Relaxed structures from a DFT study of hexafluorobutadiene adsorbed on Si(100)-(2×1), with one NH2 and one H on each dimer, and every NH2 on the same side of the row

They can include metastable forms and reference structures, such as a clean host or a free molecule. Learned potentials proposed many of the starting structures, and made any amorphous part.

A slab (C4F6H28N4Si56), relaxed in r2SCAN+rVV10 with the first 32 atoms held:
98
Lattice="10.8715 0 0 0 10.8715 0 0 0 32" pbc="T T F"
H 0.806 0.806 5.006
H 6.239 0.804 5
H 1.912 1.912 5.006
H 7.35 1.914 5
H 3.524 3.524 5.006
H 8.957 3.522 5
H 4.63 4.63 5.006
H 10.068 4.632 5
H 0.804 6.239 5
H 6.242 6.242 5.006
H 7.348 7.348 5.006
H 1.914 7.35 5
H 3.522 8.957 5
H 8.959 8.959 5.006
H 4.632 10.068 5
H 10.066 10.066 5.006
Si 0 0 5.928
Si 5.436 0 5.928
Si 2.718 2.718 5.928
Si 8.154 2.718 5.928
Si 0 5.436 5.928
Si 5.436 5.436 5.928
Si 2.718 8.154 5.928
Si 8.154 8.154 5.928
Si 4.077 1.359 7.287
Si 9.513 1.359 7.287
Si 1.359 4.077 7.287
Si 6.795 4.077 7.287
Si 4.077 6.795 7.287
Si 9.513 6.795 7.287
Si 1.359 9.513 7.287
Si 6.795 9.513 7.287
Si 8.132 0.024 8.644
Si 5.459 2.697 8.643
Si 10.849 2.739 8.643
Si 8.175 5.413 8.644
Si 2.696 5.461 8.644
Si 0.024 8.133 8.643
Si 5.412 8.177 8.643
Si 2.74 10.848 8.645
Si 1.358 1.358 9.922
Si 4.08 4.081 9.919
Si 6.791 6.794 9.918
Si 9.517 9.516 9.92
Si 6.794 1.36 10.081
Si 9.511 4.074 10.08
Si 1.362 6.799 10.082
Si 4.076 9.511 10.083
Si 2.724 2.717 11.232
Si 5.437 5.436 11.245
Si 8.157 8.15 11.228
Si 0.006 10.869 11.247
Si 8.158 2.71 11.483
Si 0.008 5.429 11.471
Si 2.728 8.147 11.489
Si 5.441 10.865 11.478
Si 9.602 1.296 12.738
Si 4.01 1.431 12.719
Si 1.457 4.019 12.718
Si 6.725 4.144 12.726
Si 4.171 6.733 12.746
Si 9.443 6.858 12.708
Si 6.89 9.448 12.719
Si 1.295 9.58 12.735
Si 2.205 0.524 13.931
Si 4.926 3.224 13.938
Si 7.655 5.939 13.934
Si 10.36 8.649 13.923
Si 0.521 2.254 13.963
Si 3.236 4.953 13.98
Si 5.976 7.673 13.971
Si 8.676 10.38 13.968
H 2.588 0.186 15.338
H 5.305 2.836 15.336
H 8.042 5.565 15.332
H 10.717 8.242 15.316
N 0.226 2.775 15.602
N 2.914 5.417 15.625
N 5.706 8.184 15.619
N 8.357 10.834 15.625
H 10.628 3.664 15.71
H 5.133 9.012 15.722
H 7.923 0.868 15.759
H 2.495 6.324 15.782
H 10.676 2.098 16.225
H 2.456 4.726 16.206
H 5.34 7.47 16.239
H 7.843 10.146 16.165
F 2.605 8.545 16.395
C 2.113 9.255 17.439
F 4.151 10.372 17.616
C 0.745 9.009 17.793
F 0.028 0.356 17.852
F 0.389 7.715 17.933
C 10.684 9.941 17.991
C 2.934 10.119 18.034
F 9.471 9.68 18.399
F 2.614 10.837 19.081

A slab (C4F6H28N4Si56), relaxed in r2SCAN+rVV10 with the first 32 atoms held:
98
Lattice="10.8715 0 0 0 10.8715 0 0 0 32" pbc="T T F"
H 0.806 0.806 5.006
H 6.239 0.804 5
H 1.912 1.912 5.006
H 7.35 1.914 5
H 3.524 3.524 5.006
H 8.957 3.522 5
H 4.63 4.63 5.006
H 10.068 4.632 5
H 0.804 6.239 5
H 6.242 6.242 5.006
H 7.348 7.348 5.006
H 1.914 7.35 5
H 3.522 8.957 5
H 8.959 8.959 5.006
H 4.632 10.068 5
H 10.066 10.066 5.006
Si 0 0 5.928
Si 5.436 0 5.928
Si 2.718 2.718 5.928
Si 8.154 2.718 5.928
Si 0 5.436 5.928
Si 5.436 5.436 5.928
Si 2.718 8.154 5.928
Si 8.154 8.154 5.928
Si 4.077 1.359 7.287
Si 9.513 1.359 7.287
Si 1.359 4.077 7.287
Si 6.795 4.077 7.287
Si 4.077 6.795 7.287
Si 9.513 6.795 7.287
Si 1.359 9.513 7.287
Si 6.795 9.513 7.287
Si 8.13 0.024 8.641
Si 5.458 2.697 8.645
Si 10.849 2.742 8.645
Si 8.177 5.413 8.645
Si 2.695 5.458 8.642
Si 0.023 8.13 8.644
Si 5.414 8.177 8.643
Si 2.74 10.85 8.645
Si 1.36 1.362 9.922
Si 4.077 4.082 9.921
Si 6.795 6.796 9.921
Si 9.509 9.513 9.916
Si 6.798 1.361 10.08
Si 9.513 4.077 10.085
Si 1.357 6.788 10.081
Si 4.078 9.512 10.081
Si 2.722 2.721 11.24
Si 5.44 5.436 11.241
Si 8.158 8.151 11.238
Si 10.868 10.87 11.232
Si 8.16 2.713 11.485
Si 0.007 5.426 11.489
Si 2.726 8.138 11.472
Si 5.449 10.864 11.475
Si 9.606 1.295 12.735
Si 4.021 1.431 12.712
Si 1.454 4.011 12.745
Si 6.726 4.149 12.727
Si 4.17 6.733 12.734
Si 9.44 6.861 12.727
Si 6.89 9.449 12.73
Si 1.285 9.569 12.7
Si 2.218 0.49 13.888
Si 4.932 3.222 13.942
Si 7.638 5.949 13.944
Si 10.366 8.658 13.933
Si 0.538 2.216 13.975
Si 3.248 4.956 13.981
Si 5.951 7.686 13.982
Si 8.678 10.389 13.977
H 2.605 0.082 15.268
H 5.322 2.84 15.336
H 8.024 5.567 15.341
H 10.757 8.268 15.327
N 8.371 0.011 15.622
N 0.264 2.65 15.646
N 2.958 5.461 15.624
N 5.644 8.204 15.612
H 7.829 0.858 15.736
H 2.435 6.319 15.748
H 5.262 9.131 15.748
H 10.686 3.544 15.804
H 10.661 1.947 16.201
H 5.188 7.551 16.237
H 7.987 10.169 16.231
H 2.601 4.758 16.259
F 4.628 0.432 16.959
F 0.709 10.402 17.151
C 3.449 0.414 17.621
F 3.376 2.743 17.573
C 1.629 9.618 17.652
C 2.887 1.583 17.931
C 2.893 9.986 17.871
F 1.159 8.432 17.954
F 3.745 9.054 18.35
F 1.777 1.701 18.617

A slab (C4F6H28N4Si56), relaxed in r2SCAN+rVV10 with the first 32 atoms held:
98
Lattice="10.8715 0 0 0 10.8715 0 0 0 32" pbc="T T F"
H 0.806 0.806 5.006
H 6.239 0.804 5
H 1.912 1.912 5.006
H 7.35 1.914 5
H 3.524 3.524 5.006
H 8.957 3.522 5
H 4.63 4.63 5.006
H 10.068 4.632 5
H 0.804 6.239 5
H 6.242 6.242 5.006
H 7.348 7.348 5.006
H 1.914 7.35 5
H 3.522 8.957 5
H 8.959 8.959 5.006
H 4.632 10.068 5
H 10.066 10.066 5.006
Si 0 0 5.928
Si 5.436 0 5.928
Si 2.718 2.718 5.928
Si 8.154 2.718 5.928
Si 0 5.436 5.928
Si 5.436 5.436 5.928
Si 2.718 8.154 5.928
Si 8.154 8.154 5.928
Si 4.077 1.359 7.287
Si 9.513 1.359 7.287
Si 1.359 4.077 7.287
Si 6.795 4.077 7.287
Si 4.077 6.795 7.287
Si 9.513 6.795 7.287
Si 1.359 9.513 7.287
Si 6.795 9.513 7.287
Si 8.131 0.022 8.645
Si 5.459 2.693 8.642
Si 10.849 2.743 8.644
Si 8.177 5.415 8.644
Si 2.694 5.459 8.643
Si 0.02 8.132 8.644
Si 5.415 8.178 8.645
Si 2.743 10.85 8.643
Si 1.362 1.362 9.917
Si 4.076 4.074 9.914
Si 6.799 6.8 9.924
Si 9.511 9.511 9.924
Si 6.794 1.357 10.083
Si 9.512 4.078 10.083
Si 1.356 6.795 10.08
Si 4.081 9.516 10.083
Si 0.005 0.001 11.232
Si 2.724 2.716 11.237
Si 5.44 5.429 11.227
Si 8.158 8.153 11.254
Si 8.159 2.71 11.478
Si 0.005 5.43 11.483
Si 2.723 8.149 11.471
Si 5.446 10.866 11.49
Si 9.607 1.295 12.724
Si 4.007 1.429 12.728
Si 1.452 4.012 12.727
Si 6.723 4.143 12.717
Si 4.165 6.727 12.709
Si 9.446 6.859 12.739
Si 1.295 9.585 12.713
Si 6.89 9.452 12.753
Si 2.207 0.506 13.936
Si 4.926 3.231 13.939
Si 7.635 5.938 13.934
Si 10.38 8.66 13.935
Si 0.52 2.239 13.968
Si 3.238 4.962 13.966
Si 5.941 7.663 13.961
Si 8.698 10.391 13.982
H 2.585 0.123 15.334
H 5.31 2.857 15.339
H 7.983 5.539 15.335
H 10.786 8.299 15.328
N 8.454 0.03 15.632
N 0.211 2.74 15.603
N 2.927 5.477 15.608
N 5.57 8.114 15.606
H 10.713 3.671 15.74
H 2.329 6.29 15.7
H 5.214 9.051 15.742
H 7.836 0.817 15.781
H 4.978 7.46 16.106
H 10.587 2.085 16.194
H 2.578 4.756 16.229
H 8.258 10.186 16.319
F 10.42 5.89 16.649
C 9.533 6.048 17.661
C 8.888 7.324 17.782
F 9.685 8.416 17.772
F 6.694 6.555 17.979
C 7.58 7.516 17.959
F 7.057 8.688 18.216
F 9.856 3.819 18.268
C 9.324 5.002 18.461
F 8.542 5.022 19.512

A slab (C4F6H28N4Si56), relaxed in r2SCAN+rVV10 with the first 32 atoms held:
98
Lattice="10.8715 0 0 0 10.8715 0 0 0 32" pbc="T T F"
H 0.806 0.806 5.006
H 6.239 0.804 5
H 1.912 1.912 5.006
H 7.35 1.914 5
H 3.524 3.524 5.006
H 8.957 3.522 5
H 4.63 4.63 5.006
H 10.068 4.632 5
H 0.804 6.239 5
H 6.242 6.242 5.006
H 7.348 7.348 5.006
H 1.914 7.35 5
H 3.522 8.957 5
H 8.959 8.959 5.006
H 4.632 10.068 5
H 10.066 10.066 5.006
Si 0 0 5.928
Si 5.436 0 5.928
Si 2.718 2.718 5.928
Si 8.154 2.718 5.928
Si 0 5.436 5.928
Si 5.436 5.436 5.928
Si 2.718 8.154 5.928
Si 8.154 8.154 5.928
Si 4.077 1.359 7.287
Si 9.513 1.359 7.287
Si 1.359 4.077 7.287
Si 6.795 4.077 7.287
Si 4.077 6.795 7.287
Si 9.513 6.795 7.287
Si 1.359 9.513 7.287
Si 6.795 9.513 7.287
Si 8.131 0.024 8.645
Si 5.46 2.697 8.645
Si 10.848 2.741 8.641
Si 8.172 5.414 8.645
Si 2.696 5.459 8.643
Si 0.024 8.133 8.645
Si 5.412 8.178 8.643
Si 2.741 10.847 8.643
Si 1.358 1.358 9.914
Si 4.081 4.082 9.921
Si 6.786 6.794 9.923
Si 9.514 9.515 9.922
Si 6.795 1.358 10.085
Si 9.508 4.072 10.077
Si 1.365 6.799 10.081
Si 4.08 9.514 10.082
Si 0.004 0.004 11.24
Si 2.73 2.705 11.226
Si 8.153 8.15 11.233
Si 5.431 5.439 11.254
Si 8.159 2.709 11.487
Si 0.005 5.426 11.463
Si 2.733 8.15 11.485
Si 5.442 10.865 11.486
Si 9.602 1.292 12.743
Si 4.013 1.434 12.728
Si 1.442 3.998 12.696
Si 6.719 4.139 12.728
Si 9.448 6.856 12.704
Si 6.887 9.445 12.732
Si 1.301 9.589 12.715
Si 4.16 6.733 12.759
Si 2.215 0.511 13.941
Si 4.908 3.245 13.942
Si 7.661 5.931 13.928
Si 10.375 8.649 13.898
Si 0.528 2.24 13.97
Si 3.174 4.962 13.963
Si 5.979 7.662 13.983
Si 8.687 10.369 13.973
H 2.601 0.138 15.338
H 5.292 2.861 15.34
H 8.04 5.547 15.328
H 10.765 8.253 15.278
N 2.543 5.453 15.499
N 0.246 2.779 15.609
N 5.74 8.136 15.648
N 8.399 10.811 15.64
H 10.523 3.593 15.708
H 7.962 0.841 15.787
H 5.045 8.847 15.838
H 2.062 4.757 16.054
H 3.055 6.096 16.084
H 7.895 10.116 16.18
H 10.813 2.07 16.265
H 5.672 7.403 16.34
F 2.043 8.695 16.942
F 9.056 7.527 17.174
F 0.642 0.038 17.586
C 10.041 6.8 17.639
C 0.871 8.59 17.605
C 0.407 7.252 17.845
F 9.661 5.575 17.92
C 0.234 9.714 17.933
F 1.33 6.376 18.299
F 9.993 9.752 18.625

A slab (C4F6H28N4Si56), relaxed in r2SCAN+rVV10 with the first 32 atoms held:
98
Lattice="10.8715 0 0 0 10.8715 0 0 0 32" pbc="T T F"
H 0.806 0.806 5.006
H 6.239 0.804 5
H 1.912 1.912 5.006
H 7.35 1.914 5
H 3.524 3.524 5.006
H 8.957 3.522 5
H 4.63 4.63 5.006
H 10.068 4.632 5
H 0.804 6.239 5
H 6.242 6.242 5.006
H 7.348 7.348 5.006
H 1.914 7.35 5
H 3.522 8.957 5
H 8.959 8.959 5.006
H 4.632 10.068 5
H 10.066 10.066 5.006
Si 0 0 5.928
Si 5.436 0 5.928
Si 2.718 2.718 5.928
Si 8.154 2.718 5.928
Si 0 5.436 5.928
Si 5.436 5.436 5.928
Si 2.718 8.154 5.928
Si 8.154 8.154 5.928
Si 4.077 1.359 7.287
Si 9.513 1.359 7.287
Si 1.359 4.077 7.287
Si 6.795 4.077 7.287
Si 4.077 6.795 7.287
Si 9.513 6.795 7.287
Si 1.359 9.513 7.287
Si 6.795 9.513 7.287
Si 8.134 0.026 8.647
Si 5.489 2.692 8.635
Si 10.84 2.743 8.644
Si 2.696 5.462 8.637
Si 0.014 8.159 8.649
Si 2.742 10.823 8.636
Si 8.149 5.42 8.652
Si 5.412 8.172 8.651
Si 1.341 1.32 9.886
Si 4.115 4.089 9.881
Si 6.767 6.792 9.959
Si 9.508 9.54 9.953
Si 6.823 1.367 10.097
Si 9.479 4.074 10.077
Si 1.355 6.813 10.061
Si 4.076 9.498 10.096
Si 2.801 2.635 11.098
Si 8.165 8.142 11.248
Si 10.843 0.057 11.299
Si 5.383 5.442 11.302
Si 10.847 5.454 11.416
Si 8.16 2.728 11.545
Si 2.7 8.141 11.505
Si 5.467 10.859 11.463
Si 1.481 3.957 12.424
Si 4.03 1.409 12.684
Si 9.44 6.852 12.747
Si 6.879 9.435 12.719
Si 1.268 9.594 12.723
Si 6.688 4.158 12.772
Si 4.073 6.707 12.841
Si 9.611 1.359 12.886
Si 2.257 0.488 13.908
Si 0.708 2.331 13.895
Si 3.069 4.795 13.9
Si 10.354 8.668 13.95
Si 4.88 3.197 13.963
Si 7.612 5.971 13.954
Si 5.898 7.697 13.994
Si 8.632 10.364 14.018
F 0.591 5.445 14.877
H 2.644 0.093 15.291
H 5.233 2.8 15.359
C 1.705 4.73 15.391
H 7.973 5.631 15.365
H 10.741 8.296 15.351
C 1.225 3.264 15.619
H 1.948 7.277 15.636
N 5.421 8.265 15.55
N 8.063 10.562 15.652
H 7.2 0.209 15.759
F 2.363 2.595 16.081
H 4.768 7.695 16.073
H 6.128 8.682 16.141
H 8.737 0.033 16.326
N 2.57 6.831 16.304
N 9.813 3.684 16.408
H 9.957 4.685 16.386
F 10.704 1.628 16.572
C 2.09 5.544 16.637
C 0.125 2.986 16.657
H 9.103 3.446 17.09
H 2.584 7.405 17.142
F 3.032 4.893 17.359
F 0.986 5.644 17.479
F 0.615 3.104 17.936
